Relaxed surfaces of BaV8O16 (P-1)

Miller indices refer to the conventional cell with roughly a = 6.0 Å, b = 7.3 Å, c = 7.4 Å, alpha = 86.0°, beta = 77.1°, gamma = 78.5°. A slab's termination, or an adsorbate's site, needn't be the most stable one. Unless it was free, the lattice is the bulk crystal's, which may come from another functional.

A (011) slab with O added as an adsorbate (Ba4O65V32, net moment 38 μB), relaxed in r2SCAN+U with the first 29 atoms held:
101
Lattice="9.8103 0 0 -0.0277 12.026 0 0 0 25.6705" pbc="T T F"
O 6.542 5.852 6.932
O 6.511 9.12 6.881
O 6.639 0.1 6.987
O 6.52 3.052 7.035
Ba 9.672 0.028 7.167
V 6.483 4.529 7.94
V 6.356 10.39 7.934
V 6.376 1.441 8.027
O 4.441 1.544 8
O 4.452 7.466 7.994
O 4.405 10.618 7.992
O 2.006 1.507 8.133
O 2.077 4.515 8.146
V 6.347 7.472 8.139
O 4.51 4.504 8.17
O 2.021 7.507 8.164
O 1.907 10.692 8.215
V 3.223 9.035 8.271
V 3.286 3.031 8.42
V 3.272 6.033 8.426
V 3.294 0.052 8.466
O 8.179 4.505 8.636
O 8.161 10.58 8.642
O 8.223 1.5 8.652
O 8.192 7.562 8.703
O 6.336 5.94 9.507
O 6.281 9.135 9.482
O 6.278 0.07 9.565
O 6.351 2.971 9.595
O 0.234 0.004 9.878
V 8.113 2.992 9.929
V 8.192 6.091 9.896
V 7.979 0.011 10.043
O 0.208 3.03 9.97
V 1.403 4.496 9.995
O 0.215 5.991 9.972
V 1.446 7.552 10.035
O 0.222 9.103 9.956
V 8.08 9.05 9.959
V 1.432 1.486 10.103
O 2.955 2.999 10.105
O 2.95 6.023 10.117
O 2.831 9.127 10.081
V 1.41 10.512 10.13
O 3.003 0.018 10.158
O 8.113 1.499 11.206
O 8.096 7.577 11.178
O 7.947 10.548 11.234
O 8.003 4.513 11.252
Ba 4.9 4.591 11.495
Ba 4.757 10.449 11.735
O 1.624 4.542 11.933
O 1.566 10.604 11.92
O 1.512 1.576 11.972
O 1.546 7.53 11.979
O 6.64 3.055 13.009
V 8.243 4.618 13.026
O 6.704 0.05 13.058
V 8.204 1.572 13.084
V 1.657 3.062 13.139
O 6.775 6.054 13.083
V 7.967 7.685 13.068
O 6.773 8.916 13.124
O 9.411 0.027 13.207
O 9.357 6.05 13.201
V 1.494 6.067 13.184
O 9.39 9.024 13.203
V 8.202 10.505 13.198
V 1.463 0.069 13.253
O 9.387 3.102 13.28
V 1.486 9.007 13.258
O 3.283 0.081 13.622
O 3.366 3.02 13.581
O 3.277 9.118 13.568
O 3.287 5.954 13.662
O 1.403 1.589 14.513
O 1.434 4.517 14.522
O 1.434 7.54 14.462
O 1.447 10.582 14.524
V 6.369 0.028 14.741
V 6.342 3.041 14.693
O 7.69 4.471 14.928
V 6.447 6.126 14.888
O 7.634 1.602 15.023
V 3.274 7.612 14.998
O 5.105 10.632 14.973
O 7.555 10.601 15.008
O 5.206 1.543 15.143
V 3.27 1.63 15.118
O 7.652 7.405 15.117
O 5.141 7.467 15.055
O 5.233 4.552 15.156
V 3.251 4.718 15.213
V 3.165 10.647 15.213
V 6.35 9.065 15.481
Ba 9.777 3.066 16.018
O 3.017 2.991 16.149
O 3.14 9.243 16.133
O 3.109 0.041 16.172
O 3.082 5.981 16.265
O 6.366 9.091 17.056

A (011) slab with O added as an adsorbate (Ba4O65V32, net moment 38 μB), relaxed in r2SCAN+U with the first 29 atoms held:
101
Lattice="9.8103 0 0 -0.0277 12.026 0 0 0 25.6705" pbc="T T F"
O 6.542 5.852 6.932
O 6.511 9.12 6.881
O 6.639 0.1 6.987
O 6.52 3.052 7.035
Ba 9.672 0.028 7.167
V 6.483 4.529 7.94
V 6.356 10.39 7.934
V 6.376 1.441 8.027
O 4.441 1.544 8
O 4.452 7.466 7.994
O 4.405 10.618 7.992
O 2.006 1.507 8.133
O 2.077 4.515 8.146
V 6.347 7.472 8.139
O 4.51 4.504 8.17
O 2.021 7.507 8.164
O 1.907 10.692 8.215
V 3.223 9.035 8.271
V 3.286 3.031 8.42
V 3.272 6.033 8.426
V 3.294 0.052 8.466
O 8.179 4.505 8.636
O 8.161 10.58 8.642
O 8.223 1.5 8.652
O 8.192 7.562 8.703
O 6.336 5.94 9.507
O 6.281 9.135 9.482
O 6.278 0.07 9.565
O 6.351 2.971 9.595
O 0.233 -0.001 9.868
V 8.106 2.998 9.935
V 8.183 6.096 9.913
V 7.979 0.021 10.037
O 0.216 3.03 9.964
V 1.404 4.494 9.995
O 0.211 5.991 9.982
V 1.439 7.547 10.027
V 8.072 9.032 9.965
O 0.216 9.103 9.959
V 1.43 1.49 10.089
O 2.954 2.994 10.106
O 2.95 6.026 10.117
O 2.824 9.119 10.08
V 1.401 10.508 10.11
O 2.999 0.015 10.154
O 8.117 1.513 11.197
O 8.014 4.492 11.243
O 8.084 7.58 11.173
O 7.984 10.585 11.255
Ba 4.882 4.575 11.502
Ba 4.791 10.359 11.733
O 1.648 4.541 11.94
O 1.563 10.587 11.919
O 1.49 1.55 11.968
O 1.526 7.54 11.978
O 6.645 0.031 13.013
O 6.65 3.013 13.003
V 8.203 4.55 13.032
O 6.732 5.946 13.04
V 8.205 1.474 13.088
V 1.594 3.05 13.13
V 8.05 7.559 13.138
O 6.808 9.077 13.113
V 1.501 0.054 13.232
O 9.367 5.988 13.206
V 1.451 6.055 13.183
V 1.452 9.01 13.224
O 9.379 9.095 13.23
V 8.117 10.446 13.195
O 9.357 12.016 13.223
O 9.394 3.074 13.272
O 3.255 0.074 13.592
O 3.311 2.997 13.616
O 3.254 9.101 13.582
O 3.276 5.962 13.667
O 1.378 1.558 14.517
O 1.408 4.517 14.524
O 1.46 7.544 14.48
O 1.451 10.577 14.524
V 6.31 0.057 14.695
V 6.311 3.02 14.683
V 6.368 6.047 14.822
O 7.662 4.413 14.94
O 5.08 10.646 14.914
O 7.609 10.699 14.938
O 7.593 1.583 15.02
O 5.075 7.511 15.023
O 7.593 7.476 15.034
V 3.287 7.619 14.979
O 5.155 1.537 15.126
V 3.221 1.656 15.142
O 5.168 4.476 15.142
V 3.215 4.71 15.207
V 3.158 10.619 15.204
V 6.385 9.054 15.346
Ba 9.733 3.047 16.01
O 3.129 9.2 16.125
O 3.101 0.01 16.152
O 2.953 2.984 16.19
O 3.077 6.011 16.232
O 6.398 9.174 16.922

A (011) slab with O added as an adsorbate (Ba4O65V32, net moment 38 μB), relaxed in r2SCAN+U with the first 29 atoms held:
101
Lattice="9.8103 0 0 -0.0277 12.026 0 0 0 25.6705" pbc="T T F"
O 6.542 5.852 6.932
O 6.511 9.12 6.881
O 6.639 0.1 6.987
O 6.52 3.052 7.035
Ba 9.672 0.028 7.167
V 6.483 4.529 7.94
V 6.356 10.39 7.934
V 6.376 1.441 8.027
O 4.441 1.544 8
O 4.452 7.466 7.994
O 4.405 10.618 7.992
O 2.006 1.507 8.133
O 2.077 4.515 8.146
V 6.347 7.472 8.139
O 4.51 4.504 8.17
O 2.021 7.507 8.164
O 1.907 10.692 8.215
V 3.223 9.035 8.271
V 3.286 3.031 8.42
V 3.272 6.033 8.426
V 3.294 0.052 8.466
O 8.179 4.505 8.636
O 8.161 10.58 8.642
O 8.223 1.5 8.652
O 8.192 7.562 8.703
O 6.336 5.94 9.507
O 6.281 9.135 9.482
O 6.278 0.07 9.565
O 6.351 2.971 9.595
O 0.232 0.002 9.868
V 8.113 2.994 9.93
V 8.188 6.1 9.904
V 7.981 0.018 10.041
O 0.212 3.031 9.966
V 1.404 4.495 9.995
O 0.213 5.987 9.979
V 1.441 7.551 10.031
V 8.075 9.039 9.966
O 0.223 9.102 9.957
V 1.428 1.486 10.094
O 2.952 2.991 10.106
O 2.952 6.023 10.117
O 2.829 9.121 10.082
V 1.408 10.508 10.119
O 3.001 0.017 10.154
O 8.111 1.516 11.198
O 7.998 4.509 11.244
O 8.112 7.582 11.174
O 7.983 10.582 11.257
Ba 4.883 4.523 11.452
Ba 4.818 10.351 11.731
O 1.64 4.531 11.937
O 1.568 10.596 11.919
O 1.484 1.557 11.968
O 1.53 7.533 11.984
O 6.648 0.032 13.025
O 6.649 3.01 13.014
V 8.248 4.524 13.017
O 6.655 5.988 13.026
V 8.203 1.461 13.088
V 1.637 3.044 13.136
V 8.073 7.572 13.125
O 6.836 9.057 13.127
V 1.532 0.045 13.233
O 9.391 0.003 13.225
O 9.361 5.973 13.197
V 1.483 6.055 13.189
O 9.392 9.103 13.225
V 8.147 10.451 13.21
O 9.38 3.081 13.271
V 1.495 8.997 13.256
O 3.271 0.11 13.573
O 3.34 2.994 13.599
O 3.286 9.116 13.605
O 3.28 5.948 13.683
O 1.387 1.562 14.513
O 1.418 4.501 14.522
O 1.424 7.536 14.463
O 1.477 10.575 14.522
V 6.326 0.053 14.709
V 6.313 3.029 14.688
V 6.371 6.057 14.729
O 7.649 4.468 14.936
O 5.108 10.631 14.932
O 7.636 10.708 14.94
O 7.605 1.602 15.028
O 7.628 7.432 15.033
V 3.277 7.57 15.016
O 5.171 1.538 15.134
V 3.235 1.63 15.14
O 5.179 4.503 15.124
O 5.184 7.478 15.096
V 3.224 4.697 15.223
V 3.193 10.578 15.223
V 6.418 9.027 15.37
Ba 9.744 3.049 16.011
O 3.125 0.007 16.138
O 2.975 2.965 16.18
O 3.144 9.214 16.178
O 3.072 5.951 16.287
O 6.482 9.181 16.942

A (011) slab with O added as an adsorbate (Ba4O65V32, net moment 38 μB), relaxed in r2SCAN+U with the first 29 atoms held:
101
Lattice="9.8103 0 0 -0.0277 12.026 0 0 0 25.6705" pbc="T T F"
O 6.542 5.852 6.932
O 6.511 9.12 6.881
O 6.639 0.1 6.987
O 6.52 3.052 7.035
Ba 9.672 0.028 7.167
V 6.483 4.529 7.94
V 6.356 10.39 7.934
V 6.376 1.441 8.027
O 4.441 1.544 8
O 4.452 7.466 7.994
O 4.405 10.618 7.992
O 2.006 1.507 8.133
O 2.077 4.515 8.146
V 6.347 7.472 8.139
O 4.51 4.504 8.17
O 2.021 7.507 8.164
O 1.907 10.692 8.215
V 3.223 9.035 8.271
V 3.286 3.031 8.42
V 3.272 6.033 8.426
V 3.294 0.052 8.466
O 8.179 4.505 8.636
O 8.161 10.58 8.642
O 8.223 1.5 8.652
O 8.192 7.562 8.703
O 6.336 5.94 9.507
O 6.281 9.135 9.482
O 6.278 0.07 9.565
O 6.351 2.971 9.595
O 0.23 0.003 9.875
V 8.11 2.992 9.933
V 8.188 6.098 9.905
V 7.979 0.012 10.044
O 0.21 3.036 9.973
V 1.406 4.499 9.998
O 0.217 5.992 9.983
V 1.45 7.55 10.039
V 8.079 9.045 9.959
O 0.224 9.101 9.956
V 1.427 1.491 10.097
O 2.956 2.996 10.107
O 2.956 6.022 10.117
O 2.831 9.127 10.082
V 1.404 10.509 10.12
O 2.999 0.021 10.156
O 8.106 1.512 11.202
O 8.113 7.58 11.176
O 7.966 10.546 11.226
O 7.997 4.515 11.255
Ba 4.881 4.555 11.477
Ba 4.763 10.423 11.711
O 1.65 4.542 11.941
O 1.565 10.599 11.918
O 1.491 1.569 11.969
O 1.581 7.534 11.987
O 6.684 0.016 13.04
O 6.649 3.027 13.017
V 8.259 4.57 13.026
V 8.21 1.498 13.09
V 1.653 3.055 13.138
O 6.719 6.063 13.053
V 7.951 7.733 13.105
O 6.748 8.952 13.051
O 9.404 0.022 13.226
V 1.534 0.061 13.241
O 9.357 6.028 13.197
V 1.446 6.067 13.19
O 9.398 9.026 13.209
V 8.202 10.505 13.192
O 9.387 3.103 13.269
V 1.487 9.004 13.257
O 3.283 0.098 13.558
O 3.357 3.002 13.592
O 3.293 9.132 13.611
O 3.284 5.959 13.69
O 1.405 1.572 14.512
O 1.423 4.507 14.521
O 1.436 7.538 14.471
O 1.466 10.576 14.52
V 6.359 0.01 14.728
V 6.325 3.026 14.692
V 6.395 6.08 14.776
O 7.663 4.477 14.938
O 7.621 1.594 15.024
O 7.636 7.485 15.035
V 3.277 7.566 15.01
O 5.104 10.605 14.968
O 7.561 10.593 14.994
O 5.194 1.527 15.136
V 3.262 1.628 15.137
O 5.198 4.525 15.12
O 5.172 7.461 15.132
V 3.234 4.71 15.214
V 3.184 10.564 15.22
V 6.39 9.04 15.5
Ba 9.762 3.053 16.011
O 3.129 0.005 16.124
O 3 2.964 16.172
O 3.122 9.202 16.182
O 3.071 5.95 16.29
O 6.406 9.118 17.073

A (011) slab with O2H added as an adsorbate (Ba4HO66V32, net moment 39 μB), relaxed in r2SCAN+U with the first 29 atoms held:
103
Lattice="9.8103 0 0 -0.0277 12.026 0 0 0 25.6705" pbc="T T F"
O 6.542 5.852 6.932
O 6.511 9.12 6.881
O 6.639 0.1 6.987
O 6.52 3.052 7.035
Ba 9.672 0.028 7.167
V 6.483 4.529 7.94
V 6.356 10.39 7.934
V 6.376 1.441 8.027
O 4.441 1.544 8
O 4.452 7.466 7.994
O 4.405 10.618 7.992
O 2.006 1.507 8.133
O 2.077 4.515 8.146
V 6.347 7.472 8.139
O 4.51 4.504 8.17
O 2.021 7.507 8.164
O 1.907 10.692 8.215
V 3.223 9.035 8.271
V 3.286 3.031 8.42
V 3.272 6.033 8.426
V 3.294 0.052 8.466
O 8.179 4.505 8.636
O 8.161 10.58 8.642
O 8.223 1.5 8.652
O 8.192 7.562 8.703
O 6.336 5.94 9.507
O 6.281 9.135 9.482
O 6.278 0.07 9.565
O 6.351 2.971 9.595
V 8.113 2.997 9.921
V 8.181 6.109 9.916
O 0.21 12.023 9.88
V 7.979 0.007 10.039
O 0.214 3.029 9.965
V 1.402 4.502 9.991
O 0.207 5.997 9.993
V 1.442 7.556 10.032
V 8.064 9.043 9.98
O 0.215 9.106 9.974
V 1.435 1.491 10.092
O 2.956 3.002 10.103
O 2.948 6.027 10.115
O 2.829 9.126 10.08
V 1.407 10.511 10.119
O 3.001 0.02 10.155
O 8.134 1.496 11.197
O 8.025 4.492 11.247
O 8.027 7.588 11.189
O 7.94 10.544 11.24
Ba 4.905 4.599 11.495
Ba 4.766 10.422 11.739
O 1.652 4.542 11.935
O 1.597 10.6 11.926
O 1.535 1.575 11.967
O 1.563 7.542 11.98
O 6.652 3.053 12.998
V 8.212 4.593 13.025
O 6.697 0.097 13.051
V 8.212 1.591 13.065
V 1.656 3.064 13.134
O 6.773 5.96 13.062
O 9.433 0.04 13.196
V 1.481 0.086 13.235
O 9.395 6.015 13.199
V 1.512 6.062 13.172
V 8.104 7.566 13.164
V 1.401 9.034 13.217
O 9.398 9.09 13.218
V 8.174 10.578 13.208
O 9.411 3.08 13.285
O 6.748 9.092 13.265
O 3.287 0.075 13.629
O 3.363 3.003 13.601
O 3.31 5.967 13.644
O 3.284 9.125 13.603
O 1.415 1.587 14.516
O 1.445 4.527 14.517
O 1.5 7.539 14.489
O 1.448 10.599 14.536
V 6.361 0.076 14.733
V 6.344 3.033 14.69
O 7.7 4.414 14.946
V 6.394 6.04 14.864
V 3.293 7.707 14.946
O 5.093 10.662 14.936
O 7.64 1.596 15.026
O 5.076 7.525 15.009
O 7.593 7.504 15.031
O 7.565 10.692 15.041
V 3.265 1.662 15.137
V 6.35 9.096 15.083
O 5.199 1.556 15.176
O 5.196 4.484 15.165
V 3.248 4.741 15.216
V 3.144 10.664 15.188
Ba 9.771 3.064 15.998
O 3.153 9.227 16.12
O 3.111 0.035 16.171
O 2.992 3 16.177
O 3.102 6.035 16.233
O 6.493 9.111 16.897
O 7.712 9.124 17.599
H 7.392 9.297 18.496

A (011) slab with O2H added as an adsorbate (Ba4HO66V32, net moment 39 μB), relaxed in r2SCAN+U with the first 29 atoms held:
103
Lattice="9.8103 0 0 -0.0277 12.026 0 0 0 25.6705" pbc="T T F"
O 6.542 5.852 6.932
O 6.511 9.12 6.881
O 6.639 0.1 6.987
O 6.52 3.052 7.035
Ba 9.672 0.028 7.167
V 6.483 4.529 7.94
V 6.356 10.39 7.934
V 6.376 1.441 8.027
O 4.441 1.544 8
O 4.452 7.466 7.994
O 4.405 10.618 7.992
O 2.006 1.507 8.133
O 2.077 4.515 8.146
V 6.347 7.472 8.139
O 4.51 4.504 8.17
O 2.021 7.507 8.164
O 1.907 10.692 8.215
V 3.223 9.035 8.271
V 3.286 3.031 8.42
V 3.272 6.033 8.426
V 3.294 0.052 8.466
O 8.179 4.505 8.636
O 8.161 10.58 8.642
O 8.223 1.5 8.652
O 8.192 7.562 8.703
O 6.336 5.94 9.507
O 6.281 9.135 9.482
O 6.278 0.07 9.565
O 6.351 2.971 9.595
O 0.235 0.002 9.87
V 8.112 2.998 9.927
V 8.178 6.092 9.913
V 7.981 0.015 10.036
O 0.214 3.031 9.957
V 1.398 4.501 9.991
O 0.205 6.002 9.986
V 1.437 7.554 10.025
V 8.082 9.05 9.97
O 0.202 9.105 9.97
V 1.433 1.49 10.091
O 2.955 3.002 10.103
O 2.944 6.029 10.115
O 2.822 9.127 10.079
V 1.408 10.514 10.127
O 3 0.017 10.156
O 8.139 1.5 11.193
O 8.026 4.498 11.238
O 8.024 7.57 11.225
O 7.931 10.548 11.232
Ba 4.897 4.595 11.485
Ba 4.812 10.427 11.734
O 1.635 4.547 11.932
O 1.558 10.613 11.912
O 1.527 1.584 11.963
O 1.546 7.543 11.97
O 6.713 0.115 13.031
O 6.642 3.058 12.976
V 8.207 4.626 13.031
O 6.771 5.995 13.03
V 8.217 1.606 13.061
V 1.636 3.071 13.125
V 8.109 7.654 13.143
V 1.48 0.085 13.236
O 9.433 0.058 13.2
O 9.378 6.046 13.176
V 1.506 6.076 13.184
V 1.483 9.011 13.231
O 9.377 9.077 13.191
V 8.174 10.591 13.195
O 9.408 3.093 13.276
O 6.782 9.08 13.254
O 3.276 0.091 13.596
O 3.349 3.018 13.603
O 3.266 9.141 13.552
O 3.307 5.963 13.651
O 1.412 1.587 14.517
O 1.433 4.538 14.521
O 1.434 7.554 14.451
O 1.458 10.591 14.533
V 6.357 0.082 14.711
V 6.344 3.035 14.663
V 6.381 6.049 14.829
O 5.11 10.649 14.803
O 7.702 4.422 14.92
O 7.727 7.447 14.906
O 7.64 1.611 15.015
V 3.296 7.626 14.956
O 5.185 7.6 15.003
O 5.198 1.562 15.143
V 3.263 1.667 15.121
O 5.2 4.495 15.131
O 7.558 10.703 15.063
V 3.246 4.728 15.208
V 6.41 9.104 15.166
V 3.173 10.653 15.165
Ba 9.767 3.057 15.998
O 3.16 0.027 16.14
O 3.222 9.258 16.138
O 2.992 2.994 16.176
O 3.133 6.007 16.256
O 6.85 8.605 16.889
O 5.805 9.55 17.143
H 4.976 9.026 17.206

A (011) slab with O2H added as an adsorbate (Ba4HO66V32, net moment 39 μB), relaxed in r2SCAN+U with the first 29 atoms held:
103
Lattice="9.8103 0 0 -0.0277 12.026 0 0 0 25.6705" pbc="T T F"
O 6.542 5.852 6.932
O 6.511 9.12 6.881
O 6.639 0.1 6.987
O 6.52 3.052 7.035
Ba 9.672 0.028 7.167
V 6.483 4.529 7.94
V 6.356 10.39 7.934
V 6.376 1.441 8.027
O 4.441 1.544 8
O 4.452 7.466 7.994
O 4.405 10.618 7.992
O 2.006 1.507 8.133
O 2.077 4.515 8.146
V 6.347 7.472 8.139
O 4.51 4.504 8.17
O 2.021 7.507 8.164
O 1.907 10.692 8.215
V 3.223 9.035 8.271
V 3.286 3.031 8.42
V 3.272 6.033 8.426
V 3.294 0.052 8.466
O 8.179 4.505 8.636
O 8.161 10.58 8.642
O 8.223 1.5 8.652
O 8.192 7.562 8.703
O 6.336 5.94 9.507
O 6.281 9.135 9.482
O 6.278 0.07 9.565
O 6.351 2.971 9.595
O 0.236 -0.001 9.876
V 8.111 2.995 9.92
V 8.18 6.109 9.912
V 7.978 0.008 10.042
O 0.214 3.033 9.965
V 1.404 4.503 9.992
O 0.207 5.999 9.993
V 1.442 7.556 10.031
V 8.065 9.045 9.976
O 0.214 9.106 9.972
V 1.432 1.493 10.088
O 2.954 3.002 10.104
O 2.949 6.03 10.115
O 2.827 9.128 10.079
V 1.408 10.511 10.12
O 2.999 0.021 10.154
O 8.143 1.496 11.199
O 8.026 4.492 11.245
O 8.022 7.59 11.183
O 7.937 10.538 11.245
Ba 4.889 4.61 11.513
Ba 4.794 10.402 11.763
O 1.664 4.546 11.936
O 1.584 10.607 11.924
O 1.52 1.575 11.969
O 1.566 7.546 11.976
O 6.661 3.063 12.995
V 8.209 4.598 13.019
O 6.72 0.105 13.052
V 8.217 1.593 13.071
V 1.646 3.072 13.132
O 6.781 5.969 13.064
O 9.425 0.026 13.22
V 1.475 0.092 13.229
O 9.4 6.019 13.189
V 1.486 6.072 13.175
V 8.095 7.583 13.152
V 1.396 9.031 13.212
O 9.4 9.089 13.213
V 8.149 10.57 13.212
O 9.416 3.088 13.289
O 6.757 9.088 13.3
O 3.271 0.08 13.61
O 3.361 3.002 13.594
O 3.325 5.981 13.638
O 3.283 9.115 13.574
O 1.415 1.591 14.518
O 1.455 4.537 14.516
O 1.512 7.548 14.486
O 1.464 10.592 14.539
V 6.351 0.088 14.73
V 6.355 3.044 14.688
O 5.096 10.678 14.818
O 7.711 4.423 14.946
V 6.418 6.056 14.873
V 3.328 7.7 14.903
O 7.644 1.607 15.03
O 5.105 7.545 15.003
O 7.653 7.495 15.017
V 3.266 1.681 15.127
O 7.553 10.695 15.104
O 5.198 1.567 15.154
O 5.209 4.497 15.155
V 3.262 4.761 15.204
V 6.427 9.126 15.197
V 3.163 10.675 15.154
Ba 9.779 3.073 16.006
O 3.226 9.233 16.109
O 3.144 0.027 16.151
O 3 3.009 16.171
O 3.126 6.055 16.221
O 6.753 8.598 16.932
H 4.922 9.141 17.231
O 5.777 9.62 17.18

A (011) slab with O2H added as an adsorbate (Ba4HO66V32, net moment 39 μB), relaxed in r2SCAN+U with the first 29 atoms held:
103
Lattice="9.8103 0 0 -0.0277 12.026 0 0 0 25.6705" pbc="T T F"
O 6.542 5.852 6.932
O 6.511 9.12 6.881
O 6.639 0.1 6.987
O 6.52 3.052 7.035
Ba 9.672 0.028 7.167
V 6.483 4.529 7.94
V 6.356 10.39 7.934
V 6.376 1.441 8.027
O 4.441 1.544 8
O 4.452 7.466 7.994
O 4.405 10.618 7.992
O 2.006 1.507 8.133
O 2.077 4.515 8.146
V 6.347 7.472 8.139
O 4.51 4.504 8.17
O 2.021 7.507 8.164
O 1.907 10.692 8.215
V 3.223 9.035 8.271
V 3.286 3.031 8.42
V 3.272 6.033 8.426
V 3.294 0.052 8.466
O 8.179 4.505 8.636
O 8.161 10.58 8.642
O 8.223 1.5 8.652
O 8.192 7.562 8.703
O 6.336 5.94 9.507
O 6.281 9.135 9.482
O 6.278 0.07 9.565
O 6.351 2.971 9.595
O 0.235 -0.001 9.876
V 8.112 2.996 9.921
V 8.181 6.109 9.914
V 7.979 0.008 10.041
O 0.214 3.032 9.965
V 1.403 4.503 9.991
O 0.207 5.998 9.992
V 1.441 7.557 10.03
V 8.065 9.044 9.975
O 0.214 9.106 9.97
V 1.432 1.491 10.089
O 2.954 3.001 10.104
O 2.947 6.028 10.115
O 2.826 9.127 10.08
V 1.407 10.511 10.121
O 2.998 0.02 10.155
O 8.141 1.496 11.2
O 8.026 4.493 11.246
O 8.022 7.591 11.184
O 7.938 10.537 11.245
Ba 4.892 4.609 11.505
Ba 4.792 10.401 11.759
O 1.655 4.546 11.936
O 1.573 10.608 11.925
O 1.516 1.573 11.97
O 1.558 7.546 11.976
O 6.657 3.06 12.994
V 8.205 4.598 13.021
O 6.716 0.105 13.053
V 8.212 1.593 13.071
V 1.642 3.073 13.132
O 6.774 5.966 13.061
O 9.418 0.021 13.227
V 1.464 0.095 13.231
O 9.393 6.021 13.192
V 1.485 6.071 13.173
V 8.084 7.581 13.154
V 1.381 9.03 13.211
O 9.391 9.089 13.216
V 8.137 10.569 13.211
O 9.411 3.085 13.289
O 6.75 9.088 13.295
O 3.264 0.07 13.608
O 3.354 2.999 13.595
O 3.313 5.976 13.632
O 3.273 9.126 13.572
O 1.411 1.589 14.521
O 1.447 4.537 14.517
O 1.508 7.547 14.485
O 1.456 10.592 14.544
V 6.347 0.086 14.732
V 6.349 3.042 14.687
O 5.093 10.678 14.806
O 7.704 4.422 14.946
V 6.408 6.054 14.868
V 3.327 7.708 14.887
O 7.64 1.609 15.032
O 5.095 7.535 14.969
O 7.637 7.493 15.022
V 3.26 1.682 15.131
V 3.156 10.677 15.142
O 7.545 10.689 15.111
O 5.194 1.563 15.153
O 5.201 4.496 15.153
V 3.254 4.762 15.205
V 6.42 9.127 15.198
Ba 9.769 3.075 16.007
O 3.142 0.027 16.146
O 3.245 9.233 16.104
O 2.994 3.011 16.174
O 3.122 6.054 16.221
O 6.676 8.562 16.932
H 4.839 9.191 17.129
O 5.729 9.616 17.158

A (011) slab with O2H added as an adsorbate (Ba4HO66V32, net moment 39 μB), relaxed in r2SCAN+U with the first 29 atoms held:
103
Lattice="9.8103 0 0 -0.0277 12.026 0 0 0 25.6705" pbc="T T F"
O 6.542 5.852 6.932
O 6.511 9.12 6.881
O 6.639 0.1 6.987
O 6.52 3.052 7.035
Ba 9.672 0.028 7.167
V 6.483 4.529 7.94
V 6.356 10.39 7.934
V 6.376 1.441 8.027
O 4.441 1.544 8
O 4.452 7.466 7.994
O 4.405 10.618 7.992
O 2.006 1.507 8.133
O 2.077 4.515 8.146
V 6.347 7.472 8.139
O 4.51 4.504 8.17
O 2.021 7.507 8.164
O 1.907 10.692 8.215
V 3.223 9.035 8.271
V 3.286 3.031 8.42
V 3.272 6.033 8.426
V 3.294 0.052 8.466
O 8.179 4.505 8.636
O 8.161 10.58 8.642
O 8.223 1.5 8.652
O 8.192 7.562 8.703
O 6.336 5.94 9.507
O 6.281 9.135 9.482
O 6.278 0.07 9.565
O 6.351 2.971 9.595
O 0.229 0.002 9.877
V 8.115 2.989 9.925
V 8.186 6.104 9.904
V 7.977 0.007 10.048
O 0.213 3.037 9.968
V 1.406 4.5 9.997
O 0.209 5.994 9.996
V 1.446 7.558 10.038
V 8.067 9.048 9.97
O 0.223 9.101 9.972
V 1.426 1.489 10.093
O 2.954 2.992 10.105
O 2.955 6.025 10.115
O 2.833 9.131 10.082
V 1.413 10.509 10.126
O 3.001 0.021 10.154
O 8.118 1.515 11.2
O 8.002 4.512 11.246
O 8.053 7.599 11.186
O 7.952 10.534 11.244
Ba 4.886 4.526 11.453
Ba 4.809 10.363 11.765
O 1.673 4.532 11.935
O 1.579 10.614 11.92
O 1.493 1.574 11.968
O 1.59 7.529 11.984
O 6.695 0.057 13.039
O 6.677 3.028 13.024
V 8.275 4.535 13.006
O 6.682 5.998 13.036
V 8.225 1.499 13.089
V 1.674 3.056 13.134
V 8.146 7.571 13.13
O 9.416 0.043 13.247
V 1.567 0.064 13.231
O 9.398 5.985 13.166
V 1.525 6.067 13.189
O 9.422 9.092 13.215
V 8.167 10.56 13.225
O 9.411 3.103 13.273
V 1.422 9.003 13.254
O 6.799 9.048 13.31
O 3.295 0.14 13.521
O 3.38 3.002 13.597
O 3.311 9.137 13.639
O 3.336 5.949 13.669
O 1.426 1.576 14.515
O 1.458 4.512 14.521
O 1.457 7.529 14.468
O 1.498 10.582 14.532
V 6.361 0.062 14.726
V 6.352 3.04 14.703
V 6.418 6.053 14.731
O 5.122 10.632 14.825
O 7.688 4.487 14.947
O 7.646 1.621 15.04
O 7.692 7.418 15.005
V 3.319 7.575 14.962
V 3.277 1.637 15.134
O 5.221 4.521 15.141
O 5.238 7.501 15.11
O 7.581 10.693 15.097
O 5.212 1.556 15.156
V 3.263 4.712 15.22
V 6.468 9.066 15.209
V 3.212 10.528 15.18
Ba 9.783 3.063 16.002
O 3.164 12.014 16.075
O 3.017 2.965 16.179
O 3.236 9.206 16.222
O 3.114 5.966 16.284
O 6.898 8.624 16.948
O 5.859 9.588 17.171
H 5.039 9.06 17.287
